Relaxed structures from a DFT study of Co on Si's site in Si (Fd-3m)

They can include metastable forms and reference structures, such as a clean host or a free molecule. Learned potentials proposed many of the starting structures, and made any amorphous part.

A periodic cell (CoSi255, net moment 1 μB), relaxed in HSEsol:
256
Lattice="-10.831 10.831 10.831 10.831 -10.831 10.831 10.831 10.831 -10.831" pbc="T T T"
Si 9.486 9.485 -9.47
Si 10.834 8.126 -8.116
Si 8.141 10.835 -8.104
Si 9.477 6.769 -6.768
Si 6.775 9.485 -6.759
Si 8.129 8.126 -5.412
Si 13.538 8.104 -5.417
Si 5.418 10.835 -5.407
Si 5.417 16.24 -5.411
Si 6.771 6.768 -4.064
Si 12.184 6.755 -4.062
Si 4.062 9.48 -4.057
Si 9.488 9.476 -4.053
Si 6.775 12.186 -4.055
Si 4.06 14.89 -4.057
Si 5.411 2.709 -2.711
Si 8.118 5.409 -2.71
Si 13.537 5.401 -2.708
Si 5.417 8.122 -2.708
Si 10.829 8.104 -2.707
Si 2.704 10.831 -2.704
Si 8.131 10.831 -2.703
Si 5.418 13.54 -2.704
Si 4.061 1.354 -1.354
Si 9.47 1.354 -1.354
Si 14.892 1.354 -1.354
Si 1.358 4.059 -1.354
Si 6.764 4.059 -1.353
Si 12.18 4.052 -1.353
Si 17.604 4.052 -1.354
Si 4.061 6.77 -1.354
Si 9.473 6.757 -1.351
Si 14.892 6.751 -1.354
Si 6.773 9.475 -1.354
Si 4.061 12.185 -1.354
Si 12.187 9.444 -1.345
Si 0.007 0.004 0.003
Si 5.411 0 0.003
Si 10.824 0.004 0.004
Si 16.251 0.005 0.006
Si 2.711 2.709 0.003
Si 8.115 2.704 0.003
Si 13.533 2.703 0.006
Si 0.004 5.409 0.002
Si 5.415 5.417 0.002
Si 10.822 5.4 0.003
Si 16.247 5.401 0.001
Si 2.705 8.122 0.001
Si 8.129 8.123 0.001
Si 13.529 8.087 0.009
Si 5.418 10.831 -0.004
Si 2.704 13.54 -0.004
Si 4.06 9.48 1.35
Si 9.49 9.481 1.348
Si 1.347 12.186 1.347
Si 6.775 12.184 1.347
Si 4.062 14.89 1.35
Si 4.06 -1.356 1.359
Si 9.471 -1.348 1.359
Si 14.892 -1.344 1.359
Si 1.36 1.355 1.36
Si 6.762 1.353 1.36
Si 12.173 1.355 1.366
Si 17.611 1.354 1.366
Si -1.349 4.056 1.359
Si 4.062 4.064 1.359
Si 9.467 4.054 1.361
Si 14.892 4.052 1.359
Si 12.176 6.745 1.363
Si 1.351 6.768 1.357
Si 6.771 6.771 1.356
Si 1.351 17.599 1.356
Si 5.415 -2.708 2.715
Si 10.828 -2.7 2.711
Si 16.249 -2.692 2.716
Si 2.711 0 2.717
Si 8.114 0.001 2.718
Si 13.535 0.004 2.714
Si 0.008 2.707 2.718
Si 5.411 2.708 2.717
Si 10.812 2.704 2.727
Si 16.249 2.704 2.714
Si -2.706 5.409 2.711
Si 2.707 5.416 2.715
Si 8.119 5.413 2.715
Si 13.535 5.4 2.716
Si -0.007 8.126 2.704
Si 5.417 8.13 2.704
Si 10.833 8.12 2.706
Si 2.704 10.835 2.7
Si 8.133 10.832 2.7
Si -0.011 13.538 2.7
Si 5.418 13.535 2.7
Si 2.705 16.24 2.704
Si -1.383 12.184 4.034
Si 9.477 -4.061 4.061
Si 14.895 -4.049 4.066
Si 1.361 -1.355 4.074
Si 6.763 -1.35 4.076
Si 12.179 -1.348 4.068
Si -1.326 1.353 4.09
Si 4.061 1.354 4.075
Si 9.448 1.356 4.09
Si 14.892 1.354 4.069
Si -4.057 4.056 4.068
Si 1.359 4.059 4.076
Si 6.761 4.063 4.074
Si 12.178 4.054 4.072
Si -1.355 6.769 4.061
Si 4.058 6.782 4.058
Si 9.476 6.77 4.063
Si 14.889 6.757 4.065
Si 1.347 9.485 4.052
Si 6.774 9.483 4.056
Si 4.061 12.185 4.055
Si 1.348 14.887 4.056
Si 4.064 17.588 4.058
Si 8.12 -2.711 5.418
Si 13.536 -2.701 5.42
Si 5.406 0.001 5.438
Si 10.82 0.001 5.424
Si -2.698 2.707 5.424
Si 2.716 2.708 5.438
Si 13.535 2.704 5.424
Si 0.002 5.42 5.418
Si 5.415 5.435 5.414
Si 10.824 5.413 5.419
Si -2.712 8.126 5.409
Si 2.704 8.139 5.408
Si 8.125 8.131 5.413
Si -0.019 10.835 5.397
Si 5.418 10.835 5.409
Si -2.717 13.538 5.406
Si 2.704 13.535 5.409
Si -0.003 16.239 5.413
Si 5.418 16.231 5.408
Si 0.042 0.003 5.458
Si 8.08 2.705 5.458
Si 14.891 -6.767 6.765
Si 6.777 -4.086 6.761
Si 12.182 -4.06 6.768
Si 4.07 -1.388 6.772
Si 9.463 -1.35 6.776
Si 1.426 1.342 6.842
Si 6.696 1.367 6.842
Si 12.178 1.353 6.776
Si -1.341 4.059 6.776
Si 4.052 4.096 6.773
Si 9.465 4.063 6.778
Si -4.06 6.768 6.768
Si 1.345 6.795 6.761
Si 6.769 6.784 6.769
Si 12.182 6.771 6.767
Si -1.364 9.485 6.763
Si 4.061 9.487 6.765
Si 9.482 9.483 6.764
Si -4.069 12.186 6.763
Si 1.342 12.184 6.758
Si 6.781 12.186 6.758
Si -1.36 14.887 6.764
Si 4.061 14.883 6.765
Si 8.131 -5.431 8.12
Si 13.538 -5.414 8.122
Si 5.424 -2.744 8.115
Si 10.824 -2.708 8.123
Si 8.1 0.001 8.132
Si 0.022 2.708 8.132
Si 10.822 2.708 8.128
Si -2.702 5.416 8.123
Si 8.124 5.435 8.124
Si 13.536 5.417 8.123
Si 2.698 5.453 8.115
Si -5.416 8.122 8.122
Si -0.009 8.139 8.12
Si 5.416 8.138 8.123
Si 10.835 8.13 8.121
Si -8.12 10.831 8.12
Si -2.716 10.835 8.121
Si 2.702 10.836 8.118
Si 8.129 10.835 8.12
Si -0.007 13.535 8.12
Si 5.42 13.534 8.118
Si 2.793 -0.057 8.209
Si 5.329 2.765 8.21
Si 9.483 -9.477 9.477
Si 9.48 -4.074 9.475
Si 6.766 -1.387 9.468
Si 12.18 -1.356 9.478
Si -1.341 1.354 9.477
Co 4.061 1.354 9.477
Si 9.463 1.354 9.477
Si -4.058 4.064 9.478
Si 1.356 4.096 9.468
Si 6.766 4.096 9.486
Si 12.18 4.064 9.477
Si -6.77 6.77 9.477
Si -1.358 6.782 9.475
Si 4.061 6.788 9.477
Si 9.48 6.782 9.48
Si -9.473 9.48 9.478
Si -4.067 9.48 9.477
Si 1.349 9.487 9.477
Si 6.773 9.487 9.477
Si 5.329 -0.057 10.745
Si 2.793 2.765 10.745
Si 8.129 -8.127 10.835
Si 8.124 -2.727 10.831
Si 0.022 0.001 10.822
Si 10.822 0 10.827
Si -2.7 2.708 10.827
Si 8.1 2.708 10.822
Si -5.414 5.417 10.832
Si -0.002 5.435 10.831
Si 10.824 5.416 10.832
Si 5.424 5.453 10.84
Si -8.124 8.122 10.833
Si -2.713 8.13 10.833
Si 2.706 8.138 10.832
Si 8.131 8.139 10.834
Si 6.696 1.342 12.113
Si 1.426 1.367 12.112
Si 6.769 -4.076 12.185
Si 4.052 -1.387 12.182
Si 9.465 -1.355 12.177
Si -1.343 4.063 12.177
Si 4.07 4.096 12.182
Si 9.463 4.059 12.179
Si -4.06 6.771 12.188
Si 1.353 6.784 12.185
Si 6.777 6.795 12.194
Si 5.415 -2.727 13.541
Si 2.716 0.001 13.517
Si 8.081 0.003 13.497
Si 0.042 2.705 13.497
Si 5.406 2.708 13.517
Si -2.702 5.413 13.535
Si 2.707 5.435 13.541
Si 8.12 5.42 13.537
Si 1.359 -1.35 14.879
Si 6.761 -1.355 14.881
Si -1.326 1.356 14.865
Si 4.061 1.354 14.88
Si -4.056 4.054 14.883
Si 1.361 4.063 14.881
Si 6.763 4.059 14.879
Si 2.707 -2.708 16.24
Si 0.008 0.001 16.237
Si 5.411 0 16.238
Si -2.689 2.704 16.228
Si 2.711 2.708 16.238
Si 0.003 5.413 16.24
Si 5.415 5.416 16.24
Si 4.062 -1.356 17.596
Si 1.36 1.353 17.594
Si -1.345 4.054 17.594
Si 0.007 2.704 18.952

A periodic cell (CoSi255, charge -1, net moment 2 μB), relaxed in HSEsol:
256
Lattice="-10.831 10.831 10.831 10.831 -10.831 10.831 10.831 10.831 -10.831" pbc="T T T"
Si 10.826 8.121 -8.122
Si 12.181 9.477 -6.77
Si 9.47 12.188 -6.77
Si 10.831 5.414 -5.416
Si 8.118 8.117 -5.418
Si 10.825 10.832 -5.418
Si 9.478 4.061 -4.06
Si 14.89 4.068 -4.056
Si 6.764 6.759 -4.066
Si 12.183 6.77 -4.064
Si 9.471 9.474 -4.067
Si 6.754 12.188 -4.076
Si 5.419 2.705 -2.705
Si 10.835 2.716 -2.699
Si 16.243 2.713 -2.702
Si 8.124 5.416 -2.706
Si 13.541 5.429 -2.701
Si 5.412 8.117 -2.712
Si 10.83 8.124 -2.713
Si 8.102 10.83 -2.729
Si 5.41 13.547 -2.716
Si 4.062 1.351 -1.352
Si 1.352 4.061 -1.351
Si 6.77 4.061 -1.352
Si 4.059 6.762 -1.359
Si 9.476 6.774 -1.354
Si 6.763 9.474 -1.36
Si 12.178 9.477 -1.358
Si 4.06 12.188 -1.36
Si 9.448 12.182 -1.382
Si 6.767 14.892 -1.355
Si 9.492 1.357 -1.338
Si 14.889 1.359 -1.348
Si 20.301 1.356 -1.348
Si 12.185 4.078 -1.346
Si 5.42 0.001 0.003
Si 10.841 -0.001 0.011
Si 16.236 0.001 0.011
Si 21.656 -0.002 0.003
Si 2.707 2.705 0.001
Si 8.131 2.716 0.005
Si 13.539 2.719 0.005
Si 0 5.416 0.001
Si 5.414 5.414 0.001
Si 10.843 5.444 0.013
Si 2.708 8.121 -0.004
Si 8.117 8.124 0
Si 5.412 10.832 -0.005
Si 10.791 10.83 -0.039
Si 2.707 13.541 -0.004
Si 8.12 13.536 -0.004
Si 0 16.247 0.001
Si 5.414 16.245 0.001
Si 9.472 9.477 1.348
Si 4.065 -1.354 1.355
Si 9.482 -1.359 1.357
Si 14.887 -1.36 1.359
Si 20.301 -1.357 1.355
Si 1.35 1.353 1.355
Si 6.775 1.357 1.355
Si 12.189 1.36 1.359
Si 17.594 1.359 1.357
Si 4.06 4.06 1.354
Si 9.484 4.078 1.355
Si 14.889 4.08 1.357
Si 1.354 6.771 1.355
Si 6.766 6.77 1.353
Si 12.193 6.818 1.363
Si -1.353 9.479 1.353
Si 4.06 9.477 1.351
Si 1.354 12.184 1.351
Si 6.767 12.182 1.353
Si -1.352 14.892 1.353
Si 4.061 14.891 1.355
Si 1.354 17.602 1.354
Si 2.707 0 2.708
Si 8.129 0 2.708
Si 13.538 0 2.708
Si 18.947 0 2.708
Si -0.005 2.71 2.707
Si 5.419 2.71 2.709
Si 10.835 2.719 2.709
Si 16.241 2.719 2.707
Si 2.707 5.415 2.708
Si 8.129 5.429 2.711
Si 13.538 5.445 2.708
Si 0 8.126 2.708
Si 5.414 8.126 2.708
Si 10.853 8.18 2.731
Si -2.708 10.831 2.708
Si 2.707 10.831 2.708
Si 8.122 10.831 2.708
Si 0 13.536 2.708
Si 5.414 13.536 2.708
Si 2.707 16.246 2.708
Si 4.06 -4.06 4.062
Si 6.775 -1.357 4.061
Si 12.189 -1.36 4.057
Si 17.594 -1.359 4.059
Si 4.065 1.353 4.061
Si 9.482 1.359 4.059
Si 14.887 1.36 4.057
Si 1.354 4.06 4.061
Si 6.774 4.068 4.06
Si 12.187 4.08 4.059
Si -1.352 6.77 4.063
Si 4.061 6.771 4.061
Si 9.488 6.795 4.054
Si -4.058 9.478 4.068
Si 1.354 9.477 4.065
Si 6.767 9.479 4.063
Si -1.353 12.182 4.063
Si 4.06 12.184 4.065
Si 9.472 12.184 4.068
Si 1.354 14.891 4.061
Si 6.766 14.892 4.063
Si -1.36 17.593 4.06
Si 5.414 -5.414 5.415
Si 2.707 -2.705 5.415
Si 8.131 -2.716 5.411
Si 13.539 -2.72 5.411
Si 5.42 -0.002 5.413
Si 10.841 0.001 5.406
Si 16.236 -0.001 5.406
Si -2.717 2.716 5.411
Si 2.707 2.705 5.415
Si 8.128 2.713 5.413
Si 13.537 2.719 5.411
Si 0 5.414 5.415
Si 5.414 5.416 5.415
Si 10.833 5.435 5.413
Si -2.703 8.125 5.416
Si 2.707 8.12 5.42
Si 8.12 8.126 5.42
Si 0.002 10.832 5.421
Si 5.412 10.829 5.421
Si -2.706 13.536 5.42
Si 2.708 13.541 5.42
Si 8.117 13.537 5.416
Si -5.377 10.831 5.455
Si 10.791 10.831 5.455
Si 6.77 -4.062 6.768
Si 12.185 -4.078 6.762
Si 4.062 -1.352 6.768
Si 9.492 -1.357 6.755
Si 14.889 -1.359 6.764
Si 1.352 1.351 6.768
Si 6.775 1.356 6.764
Si 12.187 1.359 6.764
Si -1.355 4.061 6.768
Si 4.062 4.061 6.767
Si 9.481 4.071 6.765
Si 14.891 4.078 6.762
Si -4.062 6.774 6.77
Si 1.355 6.762 6.775
Si 6.767 6.769 6.771
Si 12.192 6.795 6.758
Si -6.764 9.478 6.774
Si -1.349 9.475 6.776
Si 4.06 9.474 6.776
Si 9.448 9.479 6.798
Si -4.034 12.182 6.798
Si 1.354 12.188 6.776
Si 6.763 12.187 6.776
Si 10.83 -8.125 8.129
Si 8.124 -5.416 8.122
Si 13.541 -5.43 8.117
Si 5.419 -2.705 8.121
Si 10.835 -2.716 8.115
Si 2.707 0 8.123
Si 8.144 0.001 8.102
Si 13.538 0 8.117
Si -0.004 2.705 8.121
Si 5.415 2.706 8.118
Si 10.833 2.713 8.119
Si -2.71 5.416 8.122
Si 2.704 5.401 8.13
Si 8.121 5.415 8.125
Si 13.535 5.429 8.117
Si -5.416 8.125 8.129
Si 0.002 8.118 8.128
Si 5.41 8.115 8.132
Si 10.826 8.126 8.126
Si -8.124 10.831 8.124
Si -2.687 10.83 8.145
Si 2.707 10.831 8.13
Si 8.101 10.832 8.145
Si 6.797 -1.352 9.449
Si 6.764 -6.76 9.482
Si 9.478 -4.062 9.476
Si 4.054 -4.036 9.488
Si 12.185 -1.357 9.471
Si 4.067 1.353 9.473
Si 9.482 1.356 9.471
Si 1.361 4.036 9.488
Si 6.769 4.056 9.477
Si 12.186 4.068 9.472
Si -6.769 6.77 9.48
Si -1.35 6.759 9.482
Si 4.06 6.753 9.485
Si 9.476 6.769 9.479
Si -9.479 9.479 9.479
Si -4.056 9.475 9.483
Si 1.356 9.472 9.483
Si 6.754 9.474 9.493
Si 8.118 -8.118 10.834
Si 5.413 -5.396 10.834
Si 8.125 -2.705 10.827
Si 5.455 0 10.792
Si 10.833 -0.002 10.826
Si 8.128 2.706 10.831
Si 0.002 5.396 10.834
Si 5.403 5.386 10.844
Si -8.124 8.126 10.832
Si -2.703 8.118 10.834
Si 2.706 8.111 10.836
Si 8.114 8.115 10.836
Si 2.73 -2.651 10.854
Si 2.685 2.65 10.854
Si 9.471 -6.763 12.187
Si 6.758 -4.036 12.192
Si 4.064 -1.228 12.182
Si 1.35 1.228 12.182
Si 6.773 1.353 12.179
Si -1.343 4.036 12.192
Si 4.052 4.012 12.194
Si -4.057 6.762 12.187
Si 1.356 6.75 12.188
Si 6.761 6.753 12.186
Si 8.116 -5.402 13.536
Si 5.392 -2.65 13.516
Co 2.707 0 13.539
Si 0.022 2.65 13.517
Si -2.702 5.401 13.536
Si 2.707 5.386 13.539
Si 8.116 5.401 13.542
Si -5.412 8.12 13.538
Si 0.004 8.111 13.538
Si 5.41 8.111 13.54
Si 5.392 2.65 13.562
Si 6.761 -6.753 14.892
Si 4.052 -4.013 14.884
Si 1.35 -1.228 14.896
Si 4.064 1.228 14.895
Si 1.362 4.012 14.884
Si 6.758 4.036 14.885
Si -1.347 6.753 14.892
Si 4.058 6.75 14.89
Si 5.403 -5.387 16.234
Si 2.685 -2.651 16.224
Si 2.73 2.65 16.224
Si 0.012 5.386 16.234
Si 5.413 5.396 16.244
Si 1.347 1.353 17.605
Si 4.053 4.036 17.589
Si -1.355 4.056 17.601

A periodic cell (CoSi255, charge -2, net moment 3 μB), relaxed in HSEsol:
256
Lattice="-10.831 10.831 10.831 10.831 -10.831 10.831 10.831 10.831 -10.831" pbc="T T T"
Si 9.477 9.477 -9.479
Si 10.835 8.128 -8.123
Si 8.123 10.831 -8.123
Si 9.482 6.775 -6.77
Si 6.768 9.475 -6.77
Si 10.831 5.418 -5.412
Si 8.125 8.124 -5.412
Si 6.767 6.767 -4.063
Si 12.183 6.771 -4.056
Si 4.06 9.475 -4.062
Si 9.478 9.476 -4.056
Si 6.763 12.184 -4.067
Si 4.062 14.898 -4.063
Si 10.831 2.71 -2.705
Si 2.711 5.422 -2.701
Si 8.125 5.418 -2.704
Si 13.542 5.409 -2.714
Si 5.418 8.124 -2.705
Si 10.839 8.132 -2.696
Si 2.707 10.831 -2.707
Si 8.116 10.835 -2.714
Si 5.414 13.541 -2.71
Si 2.703 16.24 -2.701
Si 14.891 1.356 -1.353
Si 6.767 4.06 -1.356
Si 12.183 4.067 -1.352
Si 9.48 6.773 -1.35
Si 14.881 6.766 -1.357
Si 1.351 9.477 -1.353
Si 6.774 9.476 -1.352
Si 4.063 12.184 -1.353
Si 9.473 12.174 -1.357
Si 9.482 1.353 -1.348
Si 4.06 6.775 -1.348
Si 1.354 14.887 -1.348
Si 10.835 0 0.005
Si 16.241 0 0.005
Si 2.709 2.706 -0.005
Si 8.125 2.71 0.001
Si 13.54 2.713 0.001
Si 5.418 5.418 0.001
Si 10.839 5.427 0.01
Si 2.707 8.128 0.005
Si 8.134 8.132 0.009
Si 5.42 10.832 0.001
Si 2.707 13.534 0.005
Si 4.059 -1.352 1.351
Si 9.477 -1.356 1.354
Si 14.89 -1.357 1.356
Si 1.355 1.352 1.351
Si 6.768 1.353 1.352
Si 12.186 1.357 1.356
Si 17.599 1.356 1.355
Si -1.349 4.056 1.355
Si 4.061 4.061 1.352
Si 9.478 4.067 1.353
Si 14.89 4.071 1.356
Si 1.351 6.77 1.354
Si 6.774 6.771 1.353
Si 12.187 6.794 1.357
Si 4.064 9.479 1.356
Si 9.501 9.48 1.357
Si 1.35 12.182 1.356
Si 6.778 12.183 1.356
Si 4.063 14.892 1.355
Si 1.354 17.601 1.352
Si 5.41 -2.703 2.708
Si 2.707 0 2.708
Si 8.123 0 2.708
Si 13.538 0 2.708
Si 0.004 2.703 2.708
Si 5.41 2.703 2.708
Si 10.831 2.713 2.709
Si 16.245 2.713 2.707
Si -2.702 5.409 2.704
Si 2.707 5.415 2.708
Si 8.116 5.409 2.712
Si 13.538 5.431 2.708
Si -0.006 8.124 2.706
Si 5.42 8.124 2.71
Si 10.842 8.135 2.74
Si 2.707 10.831 2.708
Si 8.138 10.831 2.708
Si -0.006 13.538 2.71
Si 5.42 13.538 2.706
Si 2.707 16.246 2.708
Si -2.702 16.253 2.712
Si 4.061 -4.061 4.064
Si 1.355 -1.352 4.065
Si 6.768 -1.354 4.064
Si 12.186 -1.357 4.06
Si -1.354 1.353 4.064
Si 4.059 1.352 4.065
Si 9.477 1.356 4.061
Si 14.89 1.357 4.06
Si -4.064 4.067 4.063
Si 1.354 4.061 4.064
Si 6.763 4.056 4.061
Si 12.186 4.071 4.06
Si -1.36 6.771 4.063
Si 4.063 6.77 4.061
Si 9.473 6.766 4.051
Si 1.35 9.479 4.06
Si 6.778 9.479 4.06
Si -1.364 12.183 4.06
Si 4.064 12.183 4.06
Si 1.351 14.892 4.061
Si 2.709 -2.707 5.421
Si 8.125 -2.711 5.415
Si 13.54 -2.713 5.415
Si 0 0.001 5.421
Si 5.414 -0.002 5.421
Si 10.835 0 5.411
Si 16.241 0 5.411
Si -2.711 2.71 5.415
Si 2.706 2.707 5.421
Si 8.12 2.707 5.419
Si 13.537 2.713 5.415
Si -0.004 5.418 5.415
Si 5.414 5.413 5.419
Si 10.829 5.422 5.417
Si -2.72 8.132 5.407
Si 2.707 8.128 5.411
Si 8.129 8.122 5.417
Si 13.506 8.135 5.404
Si -0.006 10.832 5.415
Si 5.42 10.829 5.415
Si 10.842 10.798 5.404
Si -2.715 13.54 5.417
Si 2.707 13.534 5.411
Si -5.415 16.24 5.417
Si 14.881 -6.766 6.773
Si 6.767 -4.06 6.772
Si 12.183 -4.067 6.768
Si 4.059 -1.352 6.779
Si 9.482 -1.353 6.764
Si 1.355 1.352 6.779
Si 6.767 1.355 6.775
Si 12.185 1.356 6.769
Si -1.353 4.06 6.772
Si 4.062 4.06 6.775
Si 9.478 4.064 6.768
Si -4.066 6.773 6.766
Si 1.354 6.775 6.764
Si 6.771 6.771 6.768
Si 12.195 6.766 6.773
Si -1.36 9.476 6.768
Si 4.063 9.477 6.769
Si 9.473 9.488 6.773
Si -4.059 12.174 6.773
Si 1.351 12.184 6.769
Si 6.774 12.186 6.768
Si -1.357 14.891 6.768
Si 4.06 14.887 6.764
Si 8.125 -5.419 8.121
Si 5.416 -2.709 8.13
Si 10.831 -2.711 8.121
Si 2.707 0 8.139
Si 8.129 -0.005 8.117
Si -0.002 2.709 8.13
Si 5.406 2.698 8.135
Si 10.827 2.707 8.126
Si -2.711 5.418 8.121
Si 2.703 5.422 8.117
Si 8.119 5.412 8.127
Si -5.425 8.132 8.111
Si -0.004 8.124 8.121
Si 5.414 8.12 8.126
Si 10.829 8.122 8.117
Si -2.702 10.835 8.13
Si 2.707 10.831 8.123
Si 8.116 10.826 8.13
Si -5.415 13.54 8.117
Si 5.418 13.538 8.121
Si 6.767 -6.767 9.479
Si 12.183 -6.771 9.472
Si 9.474 -4.06 9.479
Si 1.356 -1.351 9.502
Si 6.772 -1.343 9.474
Si 4.058 1.351 9.502
Si 9.471 1.355 9.479
Si -4.06 4.06 9.479
Si 1.364 4.064 9.474
Si 6.765 4.058 9.481
Si -6.769 6.771 9.472
Si -1.353 6.767 9.479
Si 4.062 6.764 9.479
Si 9.478 6.77 9.475
Si -4.064 9.476 9.472
Si 1.354 9.475 9.478
Si 6.763 9.478 9.483
Si -6.772 12.183 9.468
Si 8.125 -8.124 10.828
Si 5.416 -5.409 10.83
Si 10.831 -5.418 10.828
Si 2.739 -2.696 10.843
Si 8.116 -2.709 10.83
Si 0.011 0.032 10.843
Si 5.403 -0.033 10.843
Si 10.825 -0.002 10.832
Si -2.702 2.709 10.83
Si 2.675 2.696 10.843
Si 8.111 2.698 10.84
Si -5.417 5.418 10.828
Si -0.002 5.409 10.83
Si 5.406 5.403 10.84
Si 10.827 5.413 10.832
Si -8.125 8.124 10.826
Si -2.711 8.124 10.828
Si 2.706 8.118 10.832
Si 8.12 8.12 10.832
Si -5.417 10.832 10.826
Si 6.772 -4.065 12.196
Si 9.467 -1.352 12.187
Si 4.024 -1.318 12.222
Si 1.39 1.317 12.222
Si 6.744 1.351 12.188
Si 4.058 4.036 12.188
Si -1.358 4.065 12.196
Si 9.471 4.06 12.184
Si -4.068 6.775 12.186
Si 1.355 6.76 12.187
Si 6.767 6.764 12.184
Si 5.403 -2.696 13.507
Co 2.707 -0.001 13.539
Si 8.107 0 13.539
Si 0.011 2.696 13.507
Si -2.715 5.422 13.535
Si 2.707 5.399 13.539
Si 0 8.118 13.537
Si 5.414 8.118 13.54
Si 5.403 2.696 13.571
Si 4.058 -4.037 14.89
Si 6.743 -1.351 14.89
Si 1.389 -1.318 14.857
Si 4.024 1.317 14.856
Si -1.329 1.351 14.89
Si 1.356 4.036 14.89
Si -4.057 4.06 14.894
Si 6.772 4.065 14.882
Si -1.353 6.764 14.894
Si 4.059 6.76 14.891
Si 5.406 -5.404 16.238
Si 5.403 0.032 16.235
Si -2.697 2.698 16.238
Si 2.739 2.696 16.235
Si -5.413 5.413 16.246
Si 0.008 5.403 16.238
Si 4.058 -1.351 17.575
Si 1.356 1.351 17.575
Si -1.351 4.058 17.597
Si 2.707 0 18.939
Si 0.008 2.698 18.942
Si 1.355 -1.352 20.299
Si -1.353 1.355 20.303
Si 0 -0.002 21.657
